Relaxed structures from a DFT study of interstitial H in amorphous In-Ga-Zn oxide (In:Ga:Zn = 1:4:1)

They can include metastable forms and reference structures, such as a clean host or a free molecule. Learned potentials proposed many of the starting structures, and made any amorphous part.

A periodic cell (Ga48HIn12O102Zn12, charge -1), relaxed in r2SCAN:
175
Lattice="12.8 0 0 0 12.8 0 0 0 12.8" pbc="T T T"
Zn 11.878 5.292 0.123
O 5.456 0.075 0.203
O 7.529 4.62 0.187
O 2.726 5.867 0.348
O 11.681 1.022 0.539
O 9.633 2.889 0.496
O 8.604 9.975 0.484
Ga 5.354 1.943 0.556
O 12.741 3.477 0.556
O 5.124 3.964 0.58
In 7.031 11.443 0.637
Zn 1.716 7.499 0.83
O 11.429 10.488 0.844
Ga 1.474 10.533 0.995
Ga 2.66 0.675 1.138
O 10.244 5.458 1.129
Zn 8.683 1.368 1.257
Zn 1.397 4.569 1.292
Ga 4.303 8.859 1.428
O 7.84 6.915 1.511
O 10.787 8.182 1.537
O 0.317 6.352 1.632
O 6.813 2.151 1.712
O 2.936 11.728 1.654
In 4.206 5.412 1.831
O 5.749 9.995 1.818
Ga 6.923 4.065 1.907
O 2.499 9.026 1.881
Ga 9.872 9.89 1.879
O 4.093 1.596 1.963
Ga 12.485 1.943 1.955
Ga 9.988 3.886 2.027
O 5.002 7.289 2.04
O 1.503 1.707 2.132
Ga 9.546 6.95 2.108
Zn 6.803 8.095 2.583
O 7.133 12.143 2.624
O 0.652 11.078 2.665
O 2.6 4.37 2.855
O 11.422 3.182 2.993
O 8.45 4.11 3.01
O 10.101 11.375 3.037
O 9.282 1.278 3.087
O 8.763 8.874 3.111
O 5.662 4.646 3.155
Ga 12.339 6.925 3.206
In 5.677 0.951 3.264
Ga 2.314 11.593 3.39
O 12.104 0.702 3.456
Ga 11.887 11.621 3.494
Ga 6.096 10.689 3.624
O 10.525 6.462 3.671
In 2.617 2.385 3.881
O 0.081 8.573 3.856
Ga 8.544 12.492 3.92
O 4.875 11.995 4.145
O 6.101 8.893 4.237
Ga 10.679 1.464 4.295
O 3.077 7.308 4.388
Ga 1.892 8.701 4.366
Zn 8.284 2.885 4.512
Zn 12.307 4.127 4.464
Zn 2.24 5.544 4.468
O 0.35 5.832 4.467
O 2.871 10.244 4.48
O 2.255 0.209 4.622
O 4.619 2.377 4.632
O 7.247 1.169 4.662
O 7.659 10.998 4.831
Ga 5.187 4.256 4.913
Ga 8.784 9.425 4.901
O 0.952 2.932 5.058
O 10.564 9.785 5.251
O 12.475 11.434 5.272
O 9.789 0.093 5.418
O 10.146 2.787 5.43
Ga 9.924 6.588 5.412
In 4.883 7.753 5.405
O 3.482 4.63 5.719
O 5.876 5.94 5.681
O 8.466 7.67 5.68
Ga 12.154 9.015 5.669
O 6.778 3.568 5.795
Ga 0.919 12.646 5.901
In 3.772 11.589 5.952
O 9.141 5.097 6.151
O 1.127 8.779 6.155
O 11.393 7.327 6.285
In 6.074 1.596 6.354
O 12.004 4.484 6.539
Ga 7.326 5.199 6.544
O 5.339 10.349 6.533
Zn 10.783 11.324 6.502
Ga 0.36 2.872 6.845
O 8.54 9.933 6.948
Ga 7.063 11.057 6.863
O 4.401 0.492 6.988
O 0.159 1.04 7.019
O 1.925 11.556 7.05
Ga 9.115 0.684 7.123
Ga 10.155 3.687 7.101
Ga 12.579 6.162 7.098
O 3.834 8.3 7.149
O 7.384 0.03 7.186
O 1.625 6.3 7.298
Ga 8.031 8.258 7.441
Ga 2.908 4.901 7.454
Ga 2.092 8.102 7.57
O 11.962 9.981 7.687
O 8.774 2.412 7.788
O 6.32 7.803 7.818
O 1.775 3.47 7.904
O 10.38 12.515 8.012
Ga 5.188 9.274 8.143
O 11.589 2.736 8.269
Ga 0.82 10.74 8.287
O 5.877 2.287 8.402
O 7.341 5.351 8.384
O 10.176 4.881 8.638
Ga 4.5 1.032 8.723
O 9.202 7.612 8.681
O 6.579 10.486 8.689
O 12.321 7.09 8.776
O 3.941 5.367 8.857
Zn 5.658 6.209 8.924
In 10.966 8.664 8.943
In 11.892 0.744 9.041
O 1.688 9.264 8.969
Ga 7.53 2.3 9.258
Ga 8.827 5.897 9.358
O 2.996 1.69 9.541
Ga 11.459 4.025 9.598
O 0.419 11.989 9.563
Ga 1.515 3.137 9.742
O 0.356 4.695 9.813
O 4.582 8.772 9.82
Ga 6.869 11.776 9.931
O 5.116 12.622 9.946
O 7.803 0.627 9.975
Ga 0.433 6.48 10.258
O 2.129 7.081 10.526
O 8.62 11.138 10.525
O 0.305 1.955 10.555
O 10.563 1.257 10.7
O 7.777 3.477 10.658
O 10.496 9.025 10.947
In 2.683 9.102 10.879
O 5.6 5.734 10.996
Zn 1.591 12.473 11.019
Ga 9.22 0.065 11.088
O 2.613 3.794 11.133
In 3.513 5.68 11.095
Ga 3.612 2.28 11.167
O 8.982 5.87 11.162
O 10.938 3.903 11.343
O 7.393 8.321 11.328
Ga 5.695 9.005 11.269
O 3.015 11.106 11.282
H 11.04 11.817 11.393
O 5.4 2.405 11.466
Ga 8.797 9.589 11.481
O 6.06 10.822 11.546
Ga 4.52 12.068 11.627
Ga 6.222 4.125 11.696
O 12.245 6.763 11.751
Ga 11.733 2.266 11.924
Ga 9.098 4.11 11.931
O 2.969 0.857 12.135
Zn 7.716 6.694 12.414
O 4.261 8.613 12.38
O 1.081 9.112 12.511
In 11.791 8.646 12.566
Ga 11.786 12.037 12.746
O 8.55 0.003 12.792
O 0.832 11.994 12.771

A periodic cell (Ga48HIn12O102Zn12, charge -1), relaxed in HSE06:
175
Lattice="12.8 0 0 0 12.8 0 0 0 12.8" pbc="T T T"
Zn 11.868 5.302 0.136
O 5.441 0.062 0.199
O 7.534 4.618 0.18
O 2.744 5.863 0.346
O 11.704 1.03 0.519
O 9.625 2.894 0.49
O 8.596 10.002 0.493
Ga 5.351 1.927 0.56
O 12.745 3.492 0.551
O 5.156 3.969 0.61
In 7.023 11.453 0.644
Zn 1.725 7.502 0.816
O 11.415 10.495 0.839
Ga 1.473 10.526 1.002
Ga 2.658 0.678 1.141
O 10.246 5.469 1.15
Zn 8.668 1.378 1.252
Zn 1.403 4.584 1.295
Ga 4.311 8.861 1.418
O 7.852 6.93 1.51
O 10.774 8.197 1.521
O 0.322 6.366 1.625
O 6.799 2.14 1.716
O 2.91 11.741 1.673
In 4.214 5.412 1.828
O 5.752 9.993 1.823
Ga 12.484 1.958 1.94
Ga 6.902 4.055 1.896
O 2.512 9.037 1.851
Ga 9.868 9.896 1.881
O 4.096 1.586 1.958
Ga 9.974 3.892 2.018
O 4.991 7.289 2.034
O 1.503 1.716 2.132
Ga 9.55 6.968 2.119
Zn 6.796 8.094 2.585
O 7.118 12.145 2.626
O 0.634 11.057 2.673
O 2.616 4.372 2.85
O 11.41 3.183 2.974
O 8.433 4.094 2.993
O 9.264 1.268 3.085
O 8.774 8.87 3.122
O 10.101 11.363 3.055
O 5.66 4.656 3.161
Ga 12.351 6.904 3.208
In 5.663 0.945 3.272
O 12.084 0.71 3.425
Ga 2.28 11.593 3.398
Ga 11.882 11.635 3.5
Ga 6.093 10.684 3.628
O 10.531 6.479 3.675
In 2.609 2.389 3.877
O 0.09 8.54 3.884
Ga 8.531 12.49 3.921
O 6.078 8.89 4.24
O 4.883 11.992 4.156
Ga 10.664 1.459 4.276
O 0.354 5.788 4.429
O 3.069 7.319 4.405
Ga 1.89 8.709 4.405
Zn 8.279 2.881 4.504
Zn 12.298 4.097 4.471
Zn 2.245 5.545 4.46
O 2.854 10.256 4.486
O 2.246 0.211 4.62
O 4.601 2.382 4.621
O 7.228 1.174 4.659
O 7.659 10.989 4.819
Ga 5.183 4.254 4.91
Ga 8.801 9.429 4.907
O 0.956 2.916 5.061
O 10.582 9.775 5.276
O 12.467 11.489 5.276
O 9.779 0.103 5.409
O 10.163 2.792 5.415
Ga 9.928 6.576 5.413
In 4.881 7.735 5.399
O 3.488 4.646 5.726
O 5.884 5.94 5.681
O 8.486 7.67 5.688
Ga 12.146 8.962 5.679
O 6.765 3.564 5.796
In 3.773 11.595 5.947
Ga 0.931 12.659 5.918
O 9.142 5.087 6.144
O 1.121 8.798 6.178
O 11.407 7.289 6.287
In 6.074 1.592 6.351
Ga 7.328 5.188 6.538
Zn 10.814 11.328 6.502
O 12.022 4.477 6.557
O 5.329 10.366 6.55
Ga 0.374 2.875 6.849
O 8.524 9.93 6.931
Ga 7.057 11.058 6.86
O 4.407 0.494 6.983
O 1.931 11.552 7.048
Ga 9.117 0.677 7.117
O 0.198 1.051 7.052
Ga 10.161 3.674 7.097
O 3.847 8.292 7.14
O 7.389 0.029 7.166
Ga 12.569 6.145 7.156
O 1.616 6.312 7.309
Ga 8.038 8.258 7.44
Ga 2.905 4.918 7.452
Ga 2.106 8.106 7.571
O 11.964 9.974 7.719
O 8.777 2.404 7.779
O 6.335 7.807 7.836
O 1.776 3.489 7.907
O 10.398 12.528 7.995
Ga 5.198 9.271 8.139
O 11.575 2.728 8.262
Ga 0.828 10.734 8.287
O 5.885 2.275 8.393
O 7.356 5.36 8.373
O 10.188 4.88 8.627
Ga 4.503 1.032 8.718
O 9.22 7.622 8.674
O 6.586 10.492 8.685
O 12.313 7.104 8.802
O 3.933 5.389 8.851
Zn 5.667 6.193 8.926
In 11.898 0.744 9.039
In 10.968 8.678 8.974
O 1.71 9.266 8.969
Ga 7.534 2.289 9.247
Ga 8.846 5.904 9.338
O 3.007 1.702 9.53
Ga 11.459 4.009 9.592
O 0.429 11.994 9.554
Ga 1.512 3.153 9.735
O 0.344 4.709 9.8
O 4.588 8.794 9.818
Ga 6.877 11.772 9.929
O 5.124 12.629 9.943
O 7.812 0.618 9.957
Ga 0.426 6.485 10.277
O 0.288 1.988 10.53
O 8.626 11.139 10.531
O 2.123 7.081 10.552
O 10.575 1.233 10.698
O 7.758 3.451 10.66
In 2.696 9.097 10.879
O 5.576 5.706 10.992
O 10.493 9.033 10.963
Zn 1.594 12.432 11.027
Ga 9.216 0.065 11.089
O 2.613 3.796 11.12
In 3.505 5.675 11.086
O 8.971 5.85 11.14
Ga 3.593 2.27 11.165
O 10.922 3.886 11.328
O 7.399 8.332 11.345
Ga 5.705 9.014 11.263
O 3.031 11.095 11.279
H 11.051 11.807 11.387
O 5.369 2.414 11.495
Ga 8.796 9.603 11.498
O 6.072 10.827 11.542
Ga 4.531 12.061 11.614
Ga 6.219 4.12 11.706
O 12.237 6.774 11.759
Ga 11.733 2.267 11.91
Ga 9.084 4.092 11.911
O 2.95 0.859 12.138
Zn 7.743 6.692 12.416
O 4.275 8.622 12.371
O 1.072 9.114 12.505
In 11.791 8.658 12.572
Ga 11.789 12.038 12.746
O 8.524 0.017 12.78
O 0.829 11.973 12.773

A periodic cell (Ga48HIn12O102Zn12, charge -1), relaxed in r2SCAN:
175
Lattice="12.8 0 0 0 12.8 0 0 0 12.8" pbc="T T T"
O 8.523 0.043 0.042
O 7.433 4.597 0.127
O 5.489 0.194 0.19
O 0.02 3.982 0.28
O 4.847 3.977 0.315
Zn 11.949 5.753 0.252
O 2.676 5.996 0.361
O 8.434 9.959 0.386
O 11.075 10.833 0.362
Ga 5.359 2.069 0.519
O 11.783 1.301 0.581
O 9.558 2.998 0.581
In 6.966 11.479 0.639
Ga 1.676 10.718 0.826
Zn 1.702 7.653 0.908
Ga 2.65 0.82 1.135
O 10.314 5.578 1.181
O 10.673 8.379 1.223
Zn 8.654 1.439 1.298
Zn 1.417 4.677 1.35
Ga 4.359 8.823 1.349
O 7.842 6.737 1.516
O 3.119 11.884 1.513
O 6.8 2.287 1.705
In 4.212 5.378 1.747
O 2.607 9.18 1.743
O 5.716 10.024 1.748
Ga 9.791 10.055 1.681
O 0.357 6.501 1.793
O 4.067 1.751 1.945
Ga 7.121 4.202 1.939
Ga 10.121 3.979 2.034
O 5.023 7.241 1.955
Ga 9.576 7.12 2.067
O 1.456 1.806 2.152
Ga 12.442 1.701 2.252
O 0.954 11.266 2.523
Zn 6.793 7.96 2.576
O 6.921 12.194 2.636
H 11.463 10.098 2.755
O 11.585 3.237 2.913
O 2.6 4.428 2.889
O 8.743 8.709 2.929
O 9.272 1.258 3.15
O 8.587 4.158 3.062
O 5.693 4.622 3.054
O 9.461 11.194 3.137
In 5.596 1 3.207
Ga 2.648 11.608 3.32
Ga 12.407 6.981 3.402
Ga 12.161 11.272 3.441
O 11.988 0.442 3.558
Ga 5.959 10.665 3.574
O 10.576 6.634 3.667
In 2.608 2.416 3.938
Ga 8.338 12.494 3.926
O 0.162 8.626 3.982
O 4.673 11.985 4.021
O 5.972 8.868 4.098
Zn 8.316 2.82 4.445
O 3.097 7.336 4.443
Ga 10.585 1.179 4.486
Zn 12.283 4.084 4.512
Zn 2.288 5.584 4.503
Ga 8.896 9.659 4.493
O 2.888 10.241 4.531
O 2.256 0.221 4.593
O 7.164 1.157 4.635
O 4.626 2.392 4.62
Ga 1.921 8.719 4.605
O 0.351 5.844 4.694
Ga 5.222 4.279 4.842
O 7.5 10.943 4.901
O 0.926 2.899 5.08
O 12.675 11.158 5.215
O 10.174 2.73 5.397
Ga 9.884 6.795 5.391
O 10.477 9.838 5.386
In 4.919 7.81 5.47
O 9.62 12.784 5.538
O 5.903 5.962 5.59
O 8.464 7.934 5.586
O 6.811 3.581 5.73
O 3.511 4.568 5.693
Ga 12.185 9.26 5.761
Ga 0.918 12.549 5.831
In 3.75 11.588 5.988
O 9.149 5.215 6.074
In 6.03 1.645 6.337
O 11.384 7.429 6.294
O 1.117 8.749 6.329
O 5.304 10.288 6.449
Ga 7.333 5.22 6.489
O 11.953 4.425 6.55
Ga 12.649 6.169 6.812
O 0.042 0.926 6.895
Ga 0.303 2.77 6.863
Ga 7.003 11.077 6.866
Zn 10.299 11.084 6.886
O 4.376 0.504 6.982
Ga 10.111 3.749 7.005
O 1.934 11.569 7.078
O 7.287 0.072 7.204
Ga 9.025 0.707 7.205
O 1.666 6.227 7.25
O 3.793 8.268 7.196
O 8.558 10.132 7.322
Ga 2.925 4.831 7.432
Ga 8.066 8.376 7.361
O 6.336 7.872 7.718
Ga 2.078 7.999 7.724
O 11.922 10.016 7.727
O 8.738 2.465 7.768
O 1.715 3.443 7.9
Ga 5.133 9.28 8.125
O 10.256 12.565 8.16
O 11.631 2.617 8.295
O 7.297 5.343 8.33
Ga 0.83 10.718 8.281
O 5.83 2.306 8.385
O 10.13 4.83 8.599
O 9.171 7.533 8.572
Ga 4.461 1.04 8.719
O 12.418 7.025 8.66
O 6.345 10.621 8.66
O 3.958 5.335 8.813
In 10.984 8.489 8.836
Zn 5.633 6.247 8.863
O 1.673 9.272 9.029
In 11.909 0.643 9.068
Ga 7.476 2.336 9.239
Ga 8.779 5.853 9.329
Ga 11.398 3.956 9.545
O 2.961 1.689 9.552
O 0.502 11.987 9.555
Ga 1.498 3.15 9.739
O 4.554 8.768 9.799
O 0.25 4.633 9.945
Ga 6.755 11.818 9.946
O 7.826 0.666 9.976
O 5.044 12.687 10.012
Ga 0.427 6.452 10.211
O 2.137 7.066 10.415
O 8.451 11.105 10.511
O 0.351 1.923 10.626
O 7.752 3.548 10.58
O 10.426 9.086 10.767
O 5.6 5.794 10.927
In 2.675 9.105 10.901
O 10.925 0.205 11.019
Zn 1.652 12.618 10.974
Ga 3.664 2.367 11.133
O 10.71 3.373 11.123
O 2.625 3.849 11.063
In 3.521 5.737 11.145
O 9.047 5.823 11.144
Ga 9.121 12.734 11.116
O 7.362 8.254 11.25
Ga 5.684 9 11.234
O 5.468 2.404 11.354
Ga 8.733 9.54 11.405
O 2.964 11.114 11.481
Ga 6.166 4.159 11.6
O 5.962 10.832 11.564
O 12.253 6.981 11.652
Ga 4.471 12.127 11.718
Ga 9.074 4.046 11.891
O 2.989 0.97 12.133
Ga 12.129 2.618 12.08
O 4.269 8.505 12.313
Zn 7.728 6.662 12.396
In 11.78 8.936 12.359
O 1.062 9.236 12.486
Ga 11.779 12.39 12.579
O 0.79 12.153 12.686

A periodic cell (Ga48HIn12O102Zn12, charge -1), relaxed in HSE06:
175
Lattice="12.8 0 0 0 12.8 0 0 0 12.8" pbc="T T T"
O 8.496 0.054 0.031
O 7.436 4.596 0.136
O 5.464 0.175 0.189
O 0.024 3.988 0.278
Zn 11.944 5.757 0.262
O 4.875 3.969 0.357
O 2.699 5.991 0.358
O 8.436 9.992 0.392
O 11.084 10.841 0.379
Ga 5.343 2.048 0.525
O 11.805 1.302 0.568
O 9.555 3 0.575
In 6.955 11.487 0.645
Zn 1.708 7.646 0.889
Ga 1.648 10.699 0.862
Ga 2.645 0.805 1.13
O 10.316 5.586 1.2
O 10.669 8.396 1.227
Zn 8.648 1.442 1.294
Zn 1.427 4.695 1.338
Ga 4.358 8.827 1.342
O 7.857 6.788 1.49
O 3.09 11.871 1.522
O 6.783 2.263 1.706
In 4.222 5.381 1.75
O 2.606 9.17 1.74
Ga 9.787 10.065 1.69
O 0.36 6.511 1.79
O 5.721 10.016 1.757
O 4.063 1.722 1.948
Ga 7.094 4.162 1.932
O 5.013 7.244 1.948
Ga 10.108 3.982 2.028
Ga 9.576 7.136 2.069
Ga 12.439 1.703 2.246
O 1.455 1.785 2.159
O 0.938 11.251 2.545
Zn 6.789 7.984 2.56
O 6.908 12.191 2.64
H 11.454 10.083 2.791
O 11.571 3.23 2.906
O 2.611 4.424 2.88
O 8.746 8.723 2.94
O 8.567 4.14 3.042
O 5.692 4.627 3.06
O 9.463 11.204 3.145
In 5.582 0.989 3.218
O 9.25 1.254 3.15
Ga 2.632 11.612 3.329
Ga 12.408 6.977 3.403
O 11.965 0.445 3.544
Ga 12.143 11.279 3.458
Ga 5.953 10.661 3.582
O 10.575 6.65 3.666
In 2.603 2.412 3.926
Ga 8.325 12.491 3.927
O 0.163 8.616 3.992
O 4.67 11.982 4.025
O 5.956 8.867 4.106
Zn 8.31 2.817 4.442
O 3.084 7.34 4.448
Ga 10.566 1.179 4.472
Zn 12.293 4.072 4.507
Zn 2.284 5.58 4.492
Ga 8.903 9.666 4.5
O 2.884 10.25 4.534
O 2.25 0.218 4.595
O 7.144 1.157 4.633
O 4.609 2.398 4.612
Ga 1.92 8.729 4.6
O 0.35 5.828 4.672
Ga 5.217 4.277 4.844
O 7.495 10.938 4.896
O 0.941 2.899 5.081
O 12.661 11.171 5.23
O 10.172 2.725 5.395
Ga 9.891 6.796 5.39
In 4.91 7.784 5.447
O 10.482 9.833 5.395
O 9.608 12.794 5.532
O 5.907 5.959 5.593
O 8.48 7.935 5.596
O 6.801 3.579 5.732
O 3.517 4.59 5.7
Ga 12.186 9.248 5.759
Ga 0.924 12.544 5.843
In 3.753 11.593 5.988
O 9.152 5.216 6.072
In 6.032 1.643 6.336
O 11.402 7.417 6.278
O 1.125 8.774 6.325
Ga 7.337 5.215 6.484
O 5.301 10.315 6.467
O 11.961 4.42 6.555
Ga 12.636 6.163 6.843
O 0.074 0.933 6.907
Ga 0.317 2.771 6.863
Ga 7.004 11.084 6.866
Zn 10.309 11.077 6.895
O 4.385 0.507 6.975
Ga 10.117 3.745 7
O 1.942 11.559 7.076
O 7.294 0.077 7.193
Ga 9.032 0.707 7.201
O 3.819 8.26 7.178
O 1.653 6.246 7.256
O 8.556 10.138 7.308
Ga 2.916 4.849 7.429
Ga 8.078 8.381 7.364
O 6.359 7.875 7.737
Ga 2.1 8.016 7.694
O 11.925 9.998 7.745
O 8.748 2.461 7.768
O 1.713 3.463 7.904
Ga 5.154 9.275 8.117
O 10.278 12.578 8.142
O 11.64 2.611 8.295
O 7.312 5.352 8.322
Ga 0.836 10.706 8.277
O 5.844 2.299 8.377
O 10.138 4.816 8.595
O 9.195 7.543 8.57
Ga 4.47 1.044 8.712
O 12.391 7.018 8.678
O 6.362 10.619 8.661
O 3.943 5.362 8.805
Zn 5.641 6.23 8.868
In 10.992 8.5 8.875
O 1.686 9.26 9.019
In 11.916 0.644 9.066
Ga 7.485 2.327 9.235
Ga 8.8 5.86 9.308
O 2.974 1.701 9.536
Ga 11.404 3.944 9.543
O 0.5 11.986 9.538
Ga 1.495 3.161 9.738
O 4.559 8.784 9.792
O 0.245 4.642 9.946
Ga 6.773 11.819 9.937
O 7.845 0.659 9.962
O 5.069 12.699 10
Ga 0.418 6.459 10.224
O 2.124 7.071 10.457
O 8.463 11.107 10.513
O 0.341 1.943 10.614
O 7.732 3.516 10.599
O 10.429 9.093 10.791
O 5.575 5.763 10.931
In 2.684 9.109 10.892
O 10.927 0.194 11.019
Zn 1.654 12.57 10.975
Ga 3.647 2.352 11.13
O 10.712 3.378 11.123
O 2.631 3.847 11.055
In 3.509 5.731 11.132
O 9.031 5.801 11.124
Ga 9.123 12.732 11.12
Ga 5.688 9.015 11.224
O 7.363 8.271 11.261
O 5.44 2.404 11.381
Ga 8.731 9.552 11.42
O 2.987 11.117 11.416
Ga 6.159 4.148 11.624
O 5.978 10.84 11.556
O 12.247 6.994 11.662
Ga 4.485 12.119 11.687
Ga 9.062 4.031 11.879
O 2.969 0.969 12.132
Ga 12.134 2.629 12.076
O 4.273 8.54 12.306
Zn 7.745 6.662 12.385
In 11.78 8.942 12.379
O 1.058 9.244 12.488
Ga 11.786 12.389 12.576
O 0.791 12.124 12.686

A periodic cell (Ga48HIn12O102Zn12, charge -1), relaxed in r2SCAN:
175
Lattice="12.8 0 0 0 12.8 0 0 0 12.8" pbc="T T T"
O 5.292 0.152 0.206
O 7.514 4.618 0.156
Zn 11.984 5.645 0.241
O 10.907 10.746 0.168
O 0.026 3.852 0.317
O 2.713 5.942 0.321
O 4.971 3.976 0.459
O 11.749 1.232 0.577
Ga 5.317 2.051 0.563
O 9.628 3.023 0.605
In 6.823 11.586 0.648
O 8.202 10.053 0.675
Zn 1.606 7.555 0.761
Ga 1.321 10.669 0.804
Ga 2.665 0.758 1.142
O 10.365 5.673 1.208
Zn 8.72 1.443 1.266
Zn 1.483 4.6 1.306
Ga 4.186 8.914 1.456
O 8.004 6.873 1.564
O 11.108 8.544 1.563
Ga 9.777 10.11 1.631
O 2.709 11.776 1.592
O 6.802 2.224 1.706
In 4.245 5.463 1.759
O 0.398 6.341 1.788
O 5.499 10.178 1.814
Ga 7.077 4.146 1.913
O 5.039 7.347 1.874
O 4.065 1.642 2.016
Ga 10.104 4.066 2.046
O 2.394 8.965 1.995
O 1.461 1.816 2.09
Ga 12.443 1.773 2.197
Ga 9.704 7.21 2.165
H 11.778 8.766 2.248
O 0.38 11.091 2.434
Zn 6.807 7.998 2.458
O 7.115 12.198 2.632
O 11.558 3.268 2.939
O 2.674 4.408 2.863
O 10.061 11.454 2.887
O 8.554 4.17 3.044
O 8.976 8.868 2.989
O 9.347 1.283 3.095
O 5.726 4.69 3.079
In 5.707 1.002 3.26
Ga 1.999 11.574 3.322
Ga 12.486 6.821 3.409
O 12.088 0.618 3.641
Ga 6.088 10.694 3.571
Ga 11.748 11.476 3.616
O 10.633 6.531 3.697
O 0.121 8.576 3.757
In 2.689 2.413 3.856
Ga 8.505 12.537 3.916
Ga 2.019 8.706 4.077
O 6.211 8.877 4.077
O 5.03 12.058 4.234
O 3.232 7.327 4.293
O 2.882 10.322 4.308
Ga 10.633 1.372 4.434
O 2.231 0.236 4.48
Zn 8.313 2.933 4.502
Zn 12.403 4.062 4.495
Zn 2.4 5.585 4.491
O 7.302 1.22 4.647
O 4.699 2.413 4.617
O 0.485 5.784 4.684
Ga 8.913 9.459 4.739
O 7.731 10.946 4.784
Ga 5.287 4.31 4.865
O 1.038 2.887 5.076
O 10.673 9.964 5.102
O 0.033 11.219 5.084
O 10.142 2.797 5.422
Ga 10.007 6.682 5.443
In 5.006 7.83 5.362
O 9.772 0.022 5.453
O 5.997 6.007 5.599
Ga 12.334 9.2 5.636
O 3.598 4.608 5.708
O 8.606 7.846 5.703
O 6.83 3.608 5.801
In 3.811 11.552 5.85
Ga 0.966 12.641 5.819
O 1.311 8.73 5.978
O 9.195 5.178 6.126
O 11.535 7.418 6.165
In 6.064 1.616 6.316
O 5.377 10.22 6.409
O 12.018 4.415 6.526
Ga 7.379 5.249 6.548
Ga 0.373 2.805 6.849
Ga 7.057 11.045 6.79
Zn 10.466 11.046 6.801
O 4.405 0.464 6.936
O 0.081 0.969 6.899
Ga 12.693 6.153 6.889
O 2.021 11.605 6.976
O 7.35 0.025 7.105
Ga 9.08 0.662 7.139
Ga 10.167 3.704 7.064
O 3.968 8.158 7.149
O 8.666 10.092 7.062
O 1.732 6.256 7.207
Ga 2.981 4.865 7.433
Ga 2.187 8.062 7.439
Ga 8.214 8.374 7.525
O 12.067 9.983 7.494
O 8.791 2.388 7.804
O 1.77 3.464 7.904
O 6.502 7.838 7.875
Ga 5.237 9.203 8.138
O 10.298 12.495 8.086
Ga 0.899 10.739 8.153
O 11.641 2.62 8.275
O 5.875 2.235 8.382
O 7.423 5.358 8.384
O 10.215 4.826 8.59
O 12.394 6.93 8.634
O 6.505 10.541 8.595
Ga 4.481 0.984 8.673
O 9.395 7.647 8.707
O 4.014 5.322 8.821
O 1.741 9.247 8.815
Zn 5.733 6.185 8.949
In 11.896 0.633 9.026
In 11.297 8.695 9.129
Ga 7.509 2.221 9.254
Ga 8.94 5.937 9.312
O 0.491 11.966 9.431
O 2.988 1.632 9.532
Ga 11.429 3.929 9.57
Ga 1.526 3.104 9.727
O 4.523 8.812 9.806
O 7.863 0.497 9.901
Ga 6.789 11.69 9.947
O 0.287 4.573 9.973
O 5.104 12.639 9.952
Ga 0.453 6.412 10.169
O 2.139 7.074 10.42
O 0.376 1.848 10.592
O 8.5 10.918 10.629
O 7.725 3.364 10.663
In 2.578 9.138 10.793
O 5.565 5.712 10.938
Zn 1.579 12.635 10.899
O 10.889 0.183 10.97
Ga 3.658 2.292 11.129
O 10.725 3.251 11.095
O 2.639 3.789 11.068
In 3.502 5.692 11.073
O 9.136 5.658 11.093
Ga 9.11 12.623 11.111
O 2.903 11.164 11.237
Ga 5.516 8.962 11.347
O 5.432 2.387 11.441
O 7.135 8.197 11.432
O 5.931 10.818 11.552
Ga 4.422 12.084 11.602
Ga 6.203 4.154 11.678
O 12.394 6.882 11.704
Ga 8.481 9.453 11.732
Ga 9.079 3.937 11.861
In 11.658 8.899 11.956
O 2.902 0.942 12.138
Ga 12.141 2.526 12.058
O 9.714 8.201 12.123
Zn 8.216 6.756 12.433
O 4.028 8.709 12.4
O 1.006 9.186 12.494
O 0.648 12.047 12.537
Ga 11.666 12.337 12.545
O 8.431 0.092 12.784
